Relaxed structures from a DFT study of the coincidence interface of tetragonal WSi2(110) with Ta-terminated WC-type TaN(0001)

They can include metastable forms and reference structures, such as a clean host or a free molecule. Learned potentials proposed many of the starting structures, and made any amorphous part.

A slab (N27Si30Ta36W15), relaxed in r2SCAN with the first 18 atoms held:
108
Lattice="9.0291 0 0 4.4596 7.8509 0 0 0 30.9543" pbc="T T F"
N 0 0 23.512
N 3.009 0 23.512
N 6.019 0 23.512
N 1.486 2.617 23.512
N 4.496 2.617 23.512
N 7.506 2.617 23.512
N 2.973 5.234 23.512
N 5.983 5.234 23.512
N 8.992 5.234 23.512
Ta 2.997 1.745 24.954
Ta 6.007 1.745 24.954
Ta 9.017 1.745 24.954
Ta 4.484 4.362 24.954
Ta 7.494 4.362 24.954
Ta 10.503 4.362 24.954
Ta 5.97 6.979 24.954
Ta 8.98 6.979 24.954
Ta 11.99 6.979 24.954
Si 3.399 1.101 7.359
Si 7.921 1.107 7.389
Si 5.574 2.372 7.359
Si 10.084 2.366 7.392
Si 5.635 5.032 7.409
Si 10.142 5.03 7.359
Si 7.799 6.292 7.403
Si 12.321 6.293 7.359
W 3.338 3.695 7.534
W 7.858 3.703 7.542
W 5.578 7.621 7.542
W 10.095 7.628 7.53
Si 2.238 0.423 9.679
Si 6.764 0.434 9.688
W 4.488 1.738 9.669
W 9.002 1.737 9.694
Si 2.211 3.039 9.697
Si 6.737 3.049 9.682
Si 4.456 4.346 9.673
Si 8.979 4.355 9.679
W 6.716 5.661 9.742
W 11.233 5.662 9.669
Si 4.456 6.97 9.682
Si 8.978 6.978 9.668
Si 3.374 1.064 11.95
W 3.284 3.664 11.905
W 7.86 3.699 11.947
Si 10.097 5.025 11.95
W 5.575 7.625 11.947
W 10.144 7.657 11.884
Si 7.918 1.105 11.987
Si 5.607 2.415 11.959
Si 10.084 2.366 12.003
Si 5.549 4.982 12.002
Si 7.89 6.344 11.998
Si 12.374 6.3 11.959
W 4.491 1.763 14.119
W 6.711 5.658 14.143
W 11.257 5.652 14.119
Si 2.498 0.247 14.212
Si 6.553 3.193 14.234
Si 8.954 4.667 14.212
Si 4.49 6.738 14.234
Si 6.171 0.089 14.376
Si 2.705 3.327 14.387
Ta 4.483 4.361 16.216
Ta 8.975 6.976 16.262
Ta 2.974 1.722 16.421
Ta 6.04 1.731 16.412
Ta 9.019 1.747 16.355
Ta 7.492 4.351 16.446
Ta 10.471 4.353 16.421
Ta 5.96 6.983 16.446
Ta 11.994 7.015 16.412
N 9.027 0.015 17.849
N 4.491 2.623 17.798
N 7.517 2.608 17.849
N 10.493 2.604 17.837
N 2.975 5.228 17.798
N 5.976 5.231 17.815
N 8.991 5.236 17.833
N 7.47 7.849 17.833
N 10.468 7.845 17.823
Ta 2.995 1.744 19.249
Ta 6.003 1.745 19.25
Ta 9.013 1.743 19.236
Ta 4.479 4.359 19.205
Ta 10.501 4.361 19.249
Ta 8.977 6.977 19.214
Ta 11.988 6.975 19.25
Ta 7.489 4.359 19.258
Ta 5.966 6.977 19.258
N 9.026 0.001 20.676
N 4.493 2.621 20.664
N 7.505 2.614 20.676
N 10.512 2.615 20.674
N 2.975 5.23 20.664
N 5.974 5.229 20.669
N 8.991 5.241 20.67
N 7.474 7.847 20.67
N 10.47 7.846 20.667
Ta 2.996 1.744 22.111
Ta 6.004 1.744 22.111
Ta 9.015 1.744 22.114
Ta 4.482 4.361 22.104
Ta 7.491 4.361 22.114
Ta 10.502 4.362 22.111
Ta 5.969 6.977 22.114
Ta 8.979 6.978 22.108
Ta 11.988 6.977 22.111

A slab (N27Si34Ta36W17), relaxed in r2SCAN with the first 18 atoms held:
114
Lattice="9.0291 0 0 4.4596 7.8509 0 0 0 30.9543" pbc="T T F"
N 1.487 2.616 23.512
N 4.497 2.616 23.512
N 7.507 2.616 23.512
N 2.974 5.233 23.512
N 5.983 5.233 23.512
N 8.993 5.233 23.512
N 4.46 7.85 23.512
N 7.47 7.85 23.512
N 10.48 7.85 23.512
Ta 2.998 1.743 24.954
Ta 6.008 1.743 24.954
Ta 9.018 1.743 24.954
Ta 4.485 4.36 24.954
Ta 7.494 4.36 24.954
Ta 10.504 4.36 24.954
Ta 5.971 6.977 24.954
Ta 8.981 6.977 24.954
Ta 11.991 6.977 24.954
Si 3.451 1.121 6.309
Si 7.934 1.113 6.286
Si 5.627 2.389 6.333
Si 10.106 2.377 6.251
Si 5.68 5.056 6.318
Si 10.187 5.062 6.309
Si 7.84 6.313 6.34
Si 12.364 6.327 6.333
W 3.41 3.735 6.422
W 7.89 3.719 6.479
W 5.609 7.638 6.479
W 10.118 7.639 6.498
Si 2.269 3.071 8.467
Si 2.268 0.433 8.607
Si 6.786 0.445 8.634
W 9.026 1.748 8.57
W 4.53 1.754 8.642
Si 6.782 3.046 8.646
Si 4.51 4.375 8.593
Si 9.004 4.373 8.607
W 11.27 5.687 8.642
Si 4.477 7.007 8.646
W 6.754 5.681 8.661
Si 9.008 6.993 8.661
Si 10.187 2.424 10.585
W 3.36 3.706 10.727
Si 3.431 1.062 10.854
W 7.904 3.701 10.875
Si 5.651 5.039 10.866
Si 10.125 5.073 10.854
W 10.091 7.623 10.909
W 5.601 7.659 10.875
Si 5.702 2.366 10.992
Si 7.82 6.302 10.986
Si 12.381 6.404 10.992
Si 7.901 1.094 11.397
Si 1.881 1.496 12.68
Si 9.737 3.511 12.68
Si 4.396 4.309 12.728
Si 8.942 6.955 13.077
W 6.661 5.627 13.249
W 4.388 1.712 13.267
W 11.163 5.585 13.267
W 9.078 0.135 13.739
W 7.649 2.591 13.739
Si 6.482 0.268 14.156
Si 2.637 0.084 14.339
Si 8.883 4.866 14.339
Si 2.847 3.407 14.447
Si 5.629 3.578 14.541
Si 4.37 5.741 14.541
Ta 6.004 1.737 16.347
Ta 9.014 1.741 16.253
Ta 8.992 6.984 16.297
Ta 11.983 6.977 16.347
Ta 3.038 1.735 16.408
Ta 7.459 4.366 16.375
Ta 10.516 4.399 16.408
Ta 5.959 6.944 16.375
Ta 4.464 4.348 16.598
N 6.023 0.001 17.792
N 9.029 0.011 17.78
N 1.505 2.626 17.807
N 7.517 2.609 17.78
N 8.981 5.243 17.81
N 7.473 7.834 17.81
N 4.497 2.579 17.874
N 5.989 5.236 17.884
N 11.971 5.251 17.874
Ta 2.997 1.733 19.246
Ta 6.011 1.736 19.233
Ta 9.023 1.747 19.204
Ta 7.498 4.36 19.242
Ta 10.494 4.365 19.246
Ta 5.972 6.981 19.242
Ta 8.978 6.976 19.219
Ta 11.986 6.984 19.233
Ta 4.485 4.361 19.306
N 9.029 0.004 20.658
N 4.499 2.606 20.683
N 7.511 2.612 20.658
N 10.511 2.613 20.664
N 5.989 5.236 20.686
N 8.99 5.236 20.667
N 11.995 5.239 20.683
N 7.471 7.845 20.667
N 10.479 7.849 20.661
Ta 2.997 1.741 22.113
Ta 6.009 1.741 22.109
Ta 9.017 1.743 22.102
Ta 4.484 4.36 22.127
Ta 7.495 4.359 22.112
Ta 10.502 4.36 22.113
Ta 5.971 6.978 22.112
Ta 8.981 6.977 22.106
Ta 11.989 6.979 22.109

A slab (N27Si38Ta36W19), relaxed in r2SCAN with the first 18 atoms held:
120
Lattice="9.0291 0 0 4.4596 7.8509 0 0 0 30.9543" pbc="T T F"
N 0 0 23.512
N 3.01 0 23.512
N 6.019 0 23.512
N 1.487 2.617 23.512
N 4.496 2.617 23.512
N 7.506 2.617 23.512
N 2.973 5.234 23.512
N 5.983 5.234 23.512
N 8.993 5.234 23.512
Ta 1.499 0.872 24.954
Ta 4.508 0.872 24.954
Ta 7.518 0.872 24.954
Ta 2.985 3.489 24.954
Ta 5.995 3.489 24.954
Ta 9.005 3.489 24.954
Ta 4.472 6.106 24.954
Ta 7.482 6.106 24.954
Ta 10.491 6.106 24.954
Si 3.442 2.631 5.022
Si 7.963 2.634 5.018
Si 5.613 3.895 5.003
Si 10.134 3.897 5.014
Si 5.673 6.563 5.014
Si 10.194 6.562 5.004
Si 7.847 7.826 5.011
Si 12.368 7.825 5.008
W 1.161 1.305 5.178
W 5.676 1.305 5.163
W 3.391 5.228 5.165
W 7.903 5.229 5.155
Si 4.558 0.657 7.289
Si 9.076 0.655 7.311
Si 2.273 1.951 7.32
Si 6.792 1.957 7.299
W 4.527 3.265 7.348
Si 6.778 4.575 7.273
Si 11.304 4.577 7.293
Si 4.509 5.88 7.302
Si 9.021 5.879 7.278
W 6.765 7.191 7.346
W 11.286 7.193 7.335
W 9.043 3.267 7.352
Si 10.168 6.553 9.525
Si 7.947 0.006 9.612
W 1.164 1.308 9.627
W 5.68 1.314 9.578
Si 3.405 2.618 9.614
Si 7.924 2.597 9.617
Si 5.654 3.924 9.6
Si 10.176 3.91 9.58
W 3.399 5.234 9.598
W 7.895 5.211 9.555
Si 5.642 6.546 9.591
Si 7.893 7.848 9.578
Si 9.064 5.855 11.587
Si 4.537 0.723 11.818
Si 4.465 6.018 11.846
W 6.815 7.19 11.828
W 11.188 7.175 11.813
Si 2.284 1.918 11.934
Si 6.766 1.919 11.91
W 4.541 3.29 11.86
W 9.051 3.274 11.91
Si 6.821 4.508 11.866
Si 11.289 4.557 11.863
Si 9.066 0.692 12.079
W 3.128 5.446 14.025
W 5.874 5.412 13.963
W 8.974 6.059 13.978
Si 7.737 3.683 14.183
Si 10.291 3.716 14.208
Si 4.496 3.138 14.294
Si 4.487 7.832 14.348
Si 7.126 7.806 14.276
Si 10.84 7.794 14.263
Ta 4.503 0.856 16.23
Ta 1.488 0.861 16.377
Ta 7.534 0.863 16.373
Ta 2.955 3.502 16.381
Ta 6.025 3.513 16.374
Ta 9.002 3.532 16.445
Ta 4.476 6.076 16.447
Ta 7.48 6.114 16.388
Ta 10.499 6.111 16.397
N 9.024 0.004 17.845
N 4.496 2.626 17.785
N 7.507 2.627 17.833
N 10.508 2.63 17.835
N 2.977 5.225 17.837
N 5.981 5.223 17.84
N 7.473 7.847 17.801
N 10.476 7.847 17.801
N 8.991 5.253 17.851
Ta 1.499 0.876 19.238
Ta 4.509 0.877 19.2
Ta 7.516 0.876 19.236
Ta 2.986 3.486 19.239
Ta 5.994 3.485 19.238
Ta 7.482 6.11 19.249
Ta 10.49 6.111 19.25
Ta 9.004 3.494 19.254
Ta 4.472 6.108 19.261
N 3.015 0.007 20.663
N 6.015 0.007 20.664
N 9.029 0.006 20.676
N 1.488 2.616 20.676
N 4.497 2.612 20.662
N 7.504 2.616 20.676
N 5.985 5.233 20.677
N 8.992 5.238 20.679
N 12 5.233 20.678
Ta 1.5 0.874 22.11
Ta 4.509 0.874 22.102
Ta 7.518 0.874 22.11
Ta 2.986 3.489 22.11
Ta 5.995 3.489 22.11
Ta 9.005 3.49 22.114
Ta 4.473 6.107 22.116
Ta 7.483 6.109 22.113
Ta 10.492 6.109 22.113

A slab (N27Si42Ta36W21), relaxed in r2SCAN with the first 18 atoms held:
126
Lattice="9.0291 0 0 4.4596 7.8509 0 0 0 30.9543" pbc="T T F"
N 0 0 23.512
N 3.01 0 23.512
N 6.019 0 23.512
N 1.487 2.617 23.512
N 4.496 2.617 23.512
N 7.506 2.617 23.512
N 2.973 5.234 23.512
N 5.983 5.234 23.512
N 8.993 5.234 23.512
Ta 2.998 1.745 24.954
Ta 6.007 1.745 24.954
Ta 9.017 1.745 24.954
Ta 4.484 4.362 24.954
Ta 7.494 4.362 24.954
Ta 10.503 4.362 24.954
Ta 5.971 6.979 24.954
Ta 8.98 6.979 24.954
Ta 11.99 6.979 24.954
Si 0.382 0.539 4.067
Si 4.9 0.539 4.061
Si 4.957 3.199 4.058
Si 9.468 3.199 4.067
Si 2.61 4.462 4.056
Si 7.128 4.464 4.069
Si 7.187 7.124 4.062
Si 11.7 7.128 4.066
W 2.67 1.868 4.224
W 7.182 1.868 4.228
W 4.898 5.795 4.217
W 9.415 5.796 4.226
Si 3.776 5.142 6.34
Si 6.013 6.446 6.349
Si 1.547 1.218 6.353
Si 6.065 1.217 6.364
Si 3.786 2.521 6.354
Si 8.299 2.517 6.358
W 6.04 3.832 6.397
W 10.552 3.831 6.391
Si 8.295 5.147 6.359
Si 10.535 6.451 6.357
W 8.27 7.76 6.395
W 12.786 7.76 6.404
W 2.668 1.871 8.636
Si 4.901 3.164 8.645
Si 9.434 3.184 8.646
Si 2.65 4.498 8.641
Si 7.161 4.464 8.633
W 4.885 5.774 8.616
W 9.421 5.813 8.639
Si 7.146 7.123 8.621
Si 0.413 0.553 8.668
Si 4.934 0.566 8.668
W 7.181 1.863 8.657
Si 11.674 7.103 8.679
W 10.517 3.87 10.835
Si 8.31 5.233 10.825
Si 6.024 6.311 10.759
Si 1.537 1.317 10.924
Si 8.356 2.517 10.92
Si 3.716 2.615 10.941
W 6.026 3.81 10.851
W 8.248 7.757 10.855
W 12.838 7.758 10.886
Si 6.158 1.128 10.964
Si 3.726 5.132 11.007
Si 10.573 6.48 11.039
Si 6.219 7.557 12.661
Si 7.367 4.347 12.797
W 4.777 1.727 13.006
W 7.498 1.895 13.195
W 4.887 5.469 13.243
W 9.295 6.034 13.201
Si 9.583 3.634 13.299
W 1.621 1.696 14.075
Si 13.23 7.764 14.141
Si 3.388 3.455 14.212
Si 11.588 5.693 14.176
Si 6.172 0.041 14.324
Si 3.507 0.123 14.338
Si 5.943 3.498 14.47
Si 7.099 5.806 14.501
Ta 9.033 1.713 16.327
Ta 10.505 4.337 16.253
Ta 5.91 7.028 16.341
Ta 3.07 1.744 16.387
Ta 6.029 1.72 16.371
Ta 4.458 4.457 16.407
Ta 9.011 6.914 16.408
Ta 11.973 6.997 16.433
Ta 7.519 4.301 16.468
N 9.028 0.023 17.84
N 1.502 2.593 17.773
N 4.514 2.655 17.827
N 6.005 5.232 17.831
N 9.001 5.218 17.838
N 11.982 5.227 17.826
N 7.477 7.845 17.813
N 10.465 7.84 17.848
N 7.488 2.584 17.856
Ta 3.005 1.746 19.237
Ta 6.005 1.741 19.245
Ta 9.019 1.745 19.232
Ta 4.485 4.37 19.247
Ta 10.504 4.355 19.217
Ta 5.973 6.98 19.23
Ta 8.98 6.978 19.25
Ta 7.499 4.355 19.255
Ta 11.988 6.978 19.26
N 0.005 0.002 20.67
N 6.018 -0.001 20.678
N 1.488 2.619 20.659
N 4.498 2.618 20.67
N 7.508 2.613 20.674
N 2.969 5.228 20.67
N 5.985 5.236 20.671
N 8.998 5.229 20.672
N 7.467 7.85 20.667
Ta 2.997 1.745 22.108
Ta 6.007 1.744 22.113
Ta 9.018 1.744 22.109
Ta 4.483 4.361 22.112
Ta 7.494 4.36 22.114
Ta 10.504 4.36 22.106
Ta 5.97 6.979 22.11
Ta 8.98 6.977 22.113
Ta 11.99 6.978 22.114

A slab (N27Si32Ta36W16), relaxed in r2SCAN with the first 18 atoms held:
111
Lattice="9.0291 0 0 4.4596 7.8509 0 0 0 30.9543" pbc="T T F"
N 0 0 23.512
N 3.01 0 23.512
N 6.019 0 23.512
N 1.487 2.617 23.512
N 4.496 2.617 23.512
N 7.506 2.617 23.512
N 2.973 5.234 23.512
N 5.983 5.234 23.512
N 8.993 5.234 23.512
Ta 2.998 1.745 24.954
Ta 6.007 1.745 24.954
Ta 9.017 1.745 24.954
Ta 4.484 4.362 24.954
Ta 7.494 4.362 24.954
Ta 10.503 4.362 24.954
Ta 5.971 6.979 24.954
Ta 8.98 6.979 24.954
Ta 11.99 6.979 24.954
Si 10.127 2.686 7.148
Si 5.672 5.349 7.136
Si 7.847 6.616 7.14
Si 3.443 1.422 7.16
Si 7.96 1.427 7.152
Si 5.614 2.688 7.156
Si 10.188 5.351 7.158
Si 12.36 6.613 7.161
W 1.157 0.095 7.315
W 5.674 0.094 7.305
W 3.384 4.017 7.299
W 7.901 4.02 7.315
Si 2.267 0.746 9.45
Si 6.792 0.747 9.43
Si 2.265 3.366 9.422
Si 6.783 3.365 9.446
Si 4.499 4.664 9.423
Si 9.019 4.666 9.445
Si 4.497 7.301 9.445
Si 9.02 7.296 9.43
W 4.527 2.053 9.494
W 9.043 2.057 9.497
W 6.756 5.983 9.472
W 11.275 5.983 9.498
W 5.689 0.097 11.739
Si 3.395 1.394 11.732
Si 5.655 2.702 11.736
Si 10.169 2.719 11.746
W 3.376 4.007 11.724
W 7.892 4.028 11.741
Si 5.64 5.339 11.67
Si 10.149 5.322 11.735
Si 7.863 6.626 11.67
Si 12.404 6.645 11.747
W 1.149 0.104 11.762
Si 7.924 1.41 11.769
Si 4.522 4.71 13.779
Si 8.962 7.272 13.775
W 4.526 2.007 13.986
W 9.044 2.191 13.975
W 6.728 5.954 13.967
W 11.293 5.95 13.997
Si 2.261 0.659 14.095
Si 6.827 0.688 14.11
Si 2.35 3.35 14.07
Si 6.713 3.37 14.06
Si 8.985 4.762 14.079
Si 4.497 7.34 14.21
Ta 4.464 4.389 16.284
Ta 10.41 4.359 16.336
Ta 9.007 7.019 16.292
Ta 2.96 1.784 16.372
Ta 6.013 1.804 16.38
Ta 7.572 4.355 16.37
Ta 6.003 6.992 16.43
Ta 11.959 6.986 16.44
Ta 9.026 1.609 16.489
N 3.022 0.024 17.824
N 6.011 0.016 17.831
N 4.497 2.613 17.786
N 7.518 2.618 17.837
N 10.501 2.62 17.835
N 5.993 5.239 17.801
N 9.004 5.24 17.817
N 11.99 5.238 17.795
N 4.46 7.794 17.905
Ta 2.996 1.75 19.239
Ta 6.009 1.751 19.242
Ta 4.485 4.36 19.215
Ta 7.492 4.362 19.233
Ta 10.505 4.361 19.229
Ta 8.982 6.986 19.225
Ta 9.015 1.736 19.272
Ta 5.974 6.97 19.26
Ta 11.988 6.97 19.263
N 3.017 0 20.67
N 6.012 0 20.671
N 1.489 2.62 20.674
N 4.496 2.622 20.663
N 7.503 2.62 20.676
N 2.976 5.226 20.665
N 5.979 5.227 20.666
N 8.993 5.239 20.66
N 4.46 7.846 20.689
Ta 2.998 1.745 22.11
Ta 6.005 1.745 22.111
Ta 9.017 1.745 22.119
Ta 4.483 4.36 22.104
Ta 7.493 4.362 22.109
Ta 10.503 4.361 22.108
Ta 5.971 6.977 22.115
Ta 8.98 6.979 22.108
Ta 11.988 6.976 22.116

A slab (N27Si40Ta36W20), relaxed in r2SCAN with the first 18 atoms held:
123
Lattice="9.0291 0 0 4.4596 7.8509 0 0 0 30.9543" pbc="T T F"
N 0 0 23.512
N 3.01 0 23.512
N 6.019 0 23.512
N 1.487 2.617 23.512
N 4.496 2.617 23.512
N 7.506 2.617 23.512
N 2.973 5.234 23.512
N 5.983 5.234 23.512
N 8.993 5.234 23.512
Ta 2.998 1.745 24.954
Ta 6.007 1.745 24.954
Ta 9.017 1.745 24.954
Ta 4.484 4.362 24.954
Ta 7.494 4.362 24.954
Ta 10.503 4.362 24.954
Ta 5.971 6.979 24.954
Ta 8.98 6.979 24.954
Ta 11.99 6.979 24.954
Si 0.751 0.735 4.877
Si 5.264 0.734 4.877
Si 5.32 3.394 4.875
Si 9.837 3.396 4.877
Si 2.98 4.66 4.876
Si 7.494 4.659 4.876
Si 7.552 7.321 4.876
Si 12.067 7.321 4.878
W 3.035 2.065 5.03
W 7.55 2.064 5.029
W 5.265 5.99 5.029
W 9.781 5.991 5.026
W 4.178 0.102 7.216
W 8.694 0.103 7.214
Si 1.921 1.417 7.163
Si 6.434 1.414 7.163
Si 4.149 2.713 7.162
Si 8.666 2.714 7.162
W 6.406 4.027 7.21
W 10.922 4.028 7.217
Si 4.15 5.341 7.162
Si 8.663 5.341 7.154
Si 6.381 6.639 7.163
Si 10.897 6.641 7.156
Si 0.791 0.759 9.442
Si 5.281 3.371 9.435
Si 7.525 4.676 9.439
Si 12.037 7.301 9.444
Si 5.292 0.756 9.46
W 3.035 2.065 9.473
W 7.549 2.061 9.468
Si 9.804 3.371 9.458
Si 3.015 4.676 9.455
W 5.269 5.991 9.472
W 9.777 5.992 9.453
Si 7.514 7.308 9.455
W 4.173 0.111 11.744
W 8.709 0.102 11.729
Si 6.419 1.404 11.731
Si 4.158 2.724 11.744
Si 8.674 2.708 11.735
W 6.399 4.015 11.715
W 10.914 4.035 11.727
Si 4.145 5.331 11.734
Si 8.666 5.349 11.672
Si 10.88 6.63 11.672
Si 6.395 6.653 11.747
Si 1.92 1.419 11.77
Si 7.541 4.72 13.779
Si 11.984 7.282 13.774
W 7.545 2.013 13.983
W 3.038 2.196 13.973
W 5.283 5.96 13.992
W 9.746 5.961 13.966
Si 0.821 0.695 14.114
Si 5.278 0.664 14.092
Si 5.373 3.36 14.071
Si 9.734 3.376 14.059
Si 2.974 4.768 14.078
Si 7.514 7.355 14.219
Ta 4.392 4.363 16.338
Ta 7.475 4.392 16.286
Ta 12.02 7.024 16.295
Ta 5.97 1.787 16.372
Ta 9.022 1.806 16.383
Ta 10.587 4.356 16.371
Ta 5.94 6.986 16.443
Ta 9.016 6.995 16.429
Ta 3.005 1.608 16.486
N 6.033 0.026 17.824
N 9.022 0.018 17.834
N 1.5 2.619 17.838
N 4.48 2.621 17.835
N 7.507 2.614 17.787
N 2.986 5.243 17.817
N 5.972 5.238 17.796
N 9.004 5.241 17.8
N 7.471 7.797 17.906
Ta 6.006 1.751 19.239
Ta 9.02 1.752 19.243
Ta 4.486 4.361 19.229
Ta 7.496 4.361 19.216
Ta 10.503 4.364 19.233
Ta 11.992 6.987 19.226
Ta 2.996 1.738 19.273
Ta 5.97 6.971 19.265
Ta 8.985 6.971 19.26
N 6.027 0.001 20.67
N 9.022 0.001 20.672
N 4.499 2.621 20.674
N 7.506 2.623 20.664
N 10.513 2.621 20.676
N 5.986 5.226 20.666
N 8.99 5.228 20.666
N 12.003 5.239 20.661
N 7.47 7.847 20.689
Ta 2.997 1.745 22.119
Ta 6.008 1.745 22.11
Ta 9.015 1.745 22.111
Ta 4.484 4.362 22.108
Ta 7.493 4.36 22.105
Ta 10.503 4.362 22.109
Ta 5.969 6.977 22.117
Ta 8.981 6.977 22.116
Ta 11.989 6.979 22.108

A periodic cell (N27Si48Ta36W24), relaxed in r2SCAN with the first 30 atoms held:
135
Lattice="9.0291 0 0 4.4596 7.8509 0 -0.1231 0.2119 24.719" pbc="T T T"
Si 5.755 5.373 1.016
Si 5.687 2.848 1.12
Si 7.859 6.739 1.149
Si 7.959 1.426 1.184
Si 10.29 2.706 1.163
Si 10.255 5.492 1.168
W 1.187 0.157 1.282
W 5.694 0.192 1.263
W 8.089 4.039 1.271
W 3.44 4.126 1.254
Si 3.441 1.453 1.466
Si 12.507 6.702 1.458
N 1.55 2.692 22.143
N 4.555 2.67 22.12
N 7.56 2.696 22.121
N 5.983 5.327 22.052
N 9.033 5.284 22.121
N 7.547 7.917 22.134
N 3.017 5.288 22.158
N 4.517 7.924 22.164
N 10.522 7.92 22.17
Ta 4.52 4.399 23.511
Ta 7.423 4.5 23.476
Ta 6.052 7.072 23.536
Ta 6.108 1.781 23.573
Ta 9.1 1.89 23.595
Ta 10.508 4.349 23.621
Ta 9.045 6.99 23.589
Ta 3.102 1.817 23.665
Ta 12.052 7.009 23.675
Si 6.854 0.83 3.504
W 4.607 2.149 3.52
W 9.116 2.124 3.525
Si 2.332 3.45 3.503
Si 6.862 3.448 3.467
Si 9.098 4.747 3.495
Si 4.589 4.752 3.489
W 6.836 6.053 3.508
W 11.331 6.059 3.533
Si 9.072 7.368 3.506
Si 2.324 0.812 3.565
Si 4.581 7.372 3.566
W 1.227 0.169 5.803
W 5.738 0.174 5.787
Si 3.488 1.49 5.794
Si 7.998 1.492 5.781
Si 5.721 2.788 5.796
Si 10.223 2.785 5.783
W 3.458 4.099 5.782
W 7.971 4.098 5.785
Si 5.718 5.406 5.775
Si 10.223 5.409 5.802
Si 7.942 6.704 5.771
Si 12.453 6.708 5.8
Si 2.337 3.446 8.046
Si 4.567 4.743 8.048
W 6.825 6.063 8.045
Si 2.336 0.823 8.076
Si 6.863 0.826 8.052
W 4.599 2.132 8.06
W 9.114 2.135 8.063
Si 6.861 3.445 8.067
Si 9.084 4.741 8.065
W 11.345 6.061 8.066
Si 4.568 7.381 8.073
Si 9.091 7.376 8.053
W 1.224 0.182 10.34
W 5.757 0.173 10.327
Si 3.471 1.477 10.342
Si 5.721 2.778 10.344
W 3.449 4.088 10.315
W 7.963 4.106 10.323
Si 5.717 5.421 10.281
Si 10.224 5.403 10.345
Si 7.927 6.699 10.282
Si 8.001 1.491 10.381
Si 10.234 2.795 10.353
Si 12.471 6.723 10.359
Si 4.59 4.793 12.39
Si 9.036 7.353 12.382
W 4.593 2.084 12.584
W 9.121 2.267 12.576
W 6.796 6.033 12.566
W 11.36 6.033 12.594
Si 2.327 0.732 12.699
Si 6.898 0.767 12.728
Si 2.425 3.433 12.679
Si 6.785 3.445 12.664
Si 9.049 4.838 12.684
Si 4.558 7.429 12.832
Ta 10.46 4.431 14.947
Ta 4.506 4.46 14.892
Ta 9.06 7.093 14.901
Ta 3.004 1.855 14.978
Ta 6.053 1.874 14.994
Ta 7.627 4.422 14.972
Ta 6.057 7.063 15.03
Ta 9.067 1.674 15.092
Ta 12.005 7.051 15.056
N 1.515 2.687 16.446
N 4.542 2.68 16.397
N 7.566 2.685 16.446
N 3.007 5.306 16.409
N 6.039 5.308 16.403
N 9.054 5.312 16.424
N 7.53 7.945 16.433
N 10.519 7.936 16.447
N 4.505 7.864 16.515
Ta 4.531 4.429 17.818
Ta 7.541 4.432 17.831
Ta 10.552 4.428 17.841
Ta 9.031 7.055 17.836
Ta 3.043 1.818 17.851
Ta 6.058 1.818 17.852
Ta 9.064 1.806 17.884
Ta 6.023 7.041 17.863
Ta 12.036 7.04 17.882
N 1.542 2.685 19.298
N 4.542 2.684 19.274
N 7.554 2.685 19.283
N 3.018 5.3 19.284
N 6.025 5.299 19.26
N 9.044 5.308 19.269
N 4.502 7.916 19.307
N 7.527 7.925 19.283
N 10.525 7.917 19.293
Ta 3.054 1.811 20.731
Ta 6.061 1.812 20.714
Ta 9.066 1.811 20.736
Ta 4.525 4.431 20.685
Ta 7.535 4.432 20.683
Ta 10.55 4.431 20.726
Ta 9.032 7.042 20.716
Ta 12.037 7.047 20.748
Ta 6.016 7.053 20.704
